Relaxed structures: P-3m1 ZrS2(0001) on I4/mmm OsAl2(001)

5 cells of ZrS2(0001) on 6 of OsAl2(001), with [1-100] along [010]; the film is strained by +2.8% and −1.1% in the plane and −0.3% along its normal. The learned potential PET-MAD placed the film on the substrate, for up to three pairs of terminations. DFT then relaxed up to 6 Å on each side of the interface, with the rest of the substrate held and the rest of the film rigid, and the same atoms of each slab alone.

The interface (72 Al, 36 Os, 40 S and 20 Zr atoms), relaxed in r2SCAN+rVV10:
168
Lattice="-6.2982 0 0 -3.1491 -9.4473 0 0 0 60.48" pbc="T T F"
Al -9.442 -9.446 7.272
Al -6.293 -9.446 7.272
Al -6.293 -6.297 7.272
Al -3.143 -6.297 7.272
Al -6.293 -3.148 7.272
Al -3.144 -3.148 7.272
Os -7.868 -7.873 8.588
Os -4.718 -7.873 8.588
Os -7.868 -4.724 8.588
Os -4.718 -4.724 8.588
Os -4.718 -1.575 8.588
Os -1.569 -1.575 8.588
Al -6.295 -6.298 9.908
Al -3.146 -6.298 9.908
Al -6.295 -3.148 9.908
Al -3.146 -3.148 9.908
Al -6.295 0.001 9.908
Al -3.146 0.001 9.908
Al -7.871 -7.872 11.387
Al -4.722 -7.872 11.387
Al -7.871 -4.723 11.387
Al -4.722 -4.723 11.387
Al -4.722 -1.574 11.387
Al -1.573 -1.574 11.387
Os -6.298 -6.298 12.693
Os -3.149 -6.298 12.693
Os -6.298 -3.149 12.693
Os -3.149 -3.149 12.693
Os -3.149 0 12.693
Os 0 0 12.693
Al -7.873 -7.873 14.03
Al -4.724 -7.873 14.03
Al -4.724 -4.724 14.03
Al -1.575 -4.724 14.03
Al -4.724 -1.575 14.03
Al -1.575 -1.575 14.03
Al -6.298 -6.298 15.498
Al -3.149 -6.298 15.498
Al -6.298 -3.149 15.498
Al -3.149 -3.149 15.498
Al -3.149 0 15.498
Al 0 0 15.498
Os -7.873 -7.873 16.835
Os -4.724 -7.873 16.835
Os -4.724 -4.724 16.835
Os -1.575 -4.724 16.835
Os -4.724 -1.575 16.835
Os -1.575 -1.575 16.835
Al -6.298 -6.298 18.172
Al -3.149 -6.298 18.172
Al -6.298 -3.149 18.172
Al -3.149 -3.149 18.172
Al -3.149 0 18.172
Al 0 0 18.172
Al -7.873 -7.873 19.64
Al -4.724 -7.873 19.64
Al -4.724 -4.724 19.64
Al -1.575 -4.724 19.64
Al -4.724 -1.575 19.64
Al -1.575 -1.575 19.64
Os -6.298 -6.298 20.977
Os -3.149 -6.298 20.977
Os -6.298 -3.149 20.977
Os -3.149 -3.149 20.977
Os -3.149 0 20.977
Os 0 0 20.977
Al -7.873 -7.873 22.314
Al -4.724 -7.873 22.314
Al -4.724 -4.724 22.314
Al -1.575 -4.724 22.314
Al -4.724 -1.575 22.314
Al -1.575 -1.575 22.314
Al -6.298 -6.298 23.783
Al -3.149 -6.298 23.783
Al -6.298 -3.149 23.783
Al -3.149 -3.149 23.783
Al -3.149 0 23.783
Al 0 0 23.783
Os -7.873 -7.873 25.12
Os -4.724 -7.873 25.12
Os -4.724 -4.724 25.12
Os -1.575 -4.724 25.12
Os -4.724 -1.575 25.12
Os -1.575 -1.575 25.12
Al -6.295 -9.439 26.469
Al -3.153 -9.439 26.466
Al -6.298 -6.298 26.468
Al -3.149 -6.298 26.469
Al -6.302 -3.157 26.466
Al -3.145 -3.156 26.469
Al -7.873 -7.867 27.948
Al -4.722 -7.859 27.947
Al -7.87 -4.738 27.946
Al -4.724 -4.728 27.948
Al -4.724 -1.574 27.913
Al -1.572 -1.573 27.925
Os -6.297 -6.3 29.248
Os -3.148 -6.294 29.247
Os -6.312 -3.148 29.222
Os -3.133 -3.146 29.202
Os -3.135 -0.003 29.204
Os -0.014 0 29.221
Al -4.717 -1.574 30.542
Al -7.86 -7.952 30.63
Al -4.723 -7.836 30.644
Al -7.872 -4.759 30.644
Al -4.711 -4.644 30.628
Al -1.586 -1.572 30.626
S -7.819 -9.014 32.892
S -4.673 -3.565 32.888
S -4.711 -7.295 32.962
S -7.858 -5.288 32.962
S -1.604 -1.567 32.96
Zr -5.728 -1.563 34.381
Zr -5.752 -9.107 34.519
Zr -2.599 -7.255 34.498
Zr -5.747 -5.318 34.499
Zr -2.604 -3.473 34.517
S -3.593 -9.171 35.867
S -6.77 -7.222 35.901
S -3.624 -5.363 35.906
S -6.743 -3.414 35.864
S -3.657 -1.569 35.861
S -7.776 -9.128 38.835
S -4.627 -7.238 38.835
S -7.776 -5.349 38.835
S -4.627 -3.459 38.835
S -1.478 -1.57 38.835
Zr -5.662 -9.127 40.262
Zr -2.513 -7.237 40.262
Zr -5.662 -5.348 40.262
Zr -2.513 -3.458 40.262
Zr -5.662 -1.569 40.262
S -3.551 -9.127 41.69
S -6.7 -7.238 41.69
S -3.551 -5.349 41.69
S -6.7 -3.459 41.69
S -3.551 -1.57 41.69
S -7.776 -9.128 44.676
S -4.627 -7.238 44.676
S -7.776 -5.349 44.676
S -4.627 -3.459 44.676
S -1.478 -1.57 44.676
Zr -5.662 -9.127 46.103
Zr -2.513 -7.237 46.103
Zr -5.662 -5.348 46.103
Zr -2.513 -3.458 46.103
Zr -5.662 -1.569 46.103
S -3.551 -9.127 47.531
S -6.7 -7.238 47.531
S -3.551 -5.349 47.531
S -6.7 -3.459 47.531
S -3.551 -1.57 47.531
S -7.723 -9.118 50.458
S -4.574 -7.229 50.458
S -7.723 -5.339 50.458
S -4.574 -3.45 50.458
S -1.425 -1.56 50.458
Zr -5.609 -9.125 51.881
Zr -2.46 -7.235 51.881
Zr -5.609 -5.346 51.881
Zr -2.46 -3.456 51.881
Zr -5.609 -1.567 51.881
S -3.492 -9.121 53.307
S -6.641 -7.231 53.307
S -3.492 -5.342 53.307
S -6.641 -3.452 53.307
S -3.492 -1.563 53.307

The strained slab of P-3m1 ZrS2(0001) alone (40 S and 20 Zr atoms), relaxed in r2SCAN+rVV10:
60
Lattice="-6.2982 0 0 -3.1491 -9.4473 0 0 0 33.6" pbc="T T F"
S -7.862 -9.121 6.676
S -4.713 -7.231 6.675
S -7.86 -5.341 6.675
S -4.713 -3.452 6.676
S -1.564 -1.562 6.677
Zr -5.739 -9.124 8.104
Zr -2.589 -7.236 8.099
Zr -5.737 -5.347 8.102
Zr -2.59 -3.457 8.101
Zr -5.74 -1.569 8.103
S -3.626 -9.119 9.526
S -6.777 -7.231 9.526
S -3.627 -5.342 9.526
S -6.777 -3.452 9.526
S -3.627 -1.563 9.527
S -7.798 -9.121 12.453
S -4.649 -7.231 12.453
S -7.798 -5.342 12.453
S -4.649 -3.453 12.453
S -1.5 -1.563 12.453
Zr -5.684 -9.12 13.88
Zr -2.535 -7.23 13.88
Zr -5.684 -5.341 13.88
Zr -2.535 -3.452 13.88
Zr -5.684 -1.562 13.88
S -3.573 -9.121 15.308
S -6.723 -7.231 15.308
S -3.573 -5.342 15.308
S -6.723 -3.452 15.308
S -3.573 -1.563 15.308
S -7.798 -9.121 18.294
S -4.649 -7.231 18.294
S -7.798 -5.342 18.294
S -4.649 -3.453 18.294
S -1.5 -1.563 18.294
Zr -5.684 -9.12 19.721
Zr -2.535 -7.23 19.721
Zr -5.684 -5.341 19.721
Zr -2.535 -3.452 19.721
Zr -5.684 -1.562 19.721
S -3.573 -9.121 21.149
S -6.723 -7.231 21.149
S -3.573 -5.342 21.149
S -6.723 -3.452 21.149
S -3.573 -1.563 21.149
S -7.745 -9.111 24.076
S -4.596 -7.222 24.076
S -7.745 -5.332 24.076
S -4.596 -3.443 24.076
S -1.447 -1.554 24.076
Zr -5.631 -9.118 25.499
Zr -2.482 -7.228 25.499
Zr -5.631 -5.339 25.499
Zr -2.482 -3.45 25.499
Zr -5.631 -1.56 25.499
S -3.514 -9.114 26.925
S -6.663 -7.225 26.925
S -3.514 -5.335 26.925
S -6.663 -3.446 26.925
S -3.514 -1.556 26.925
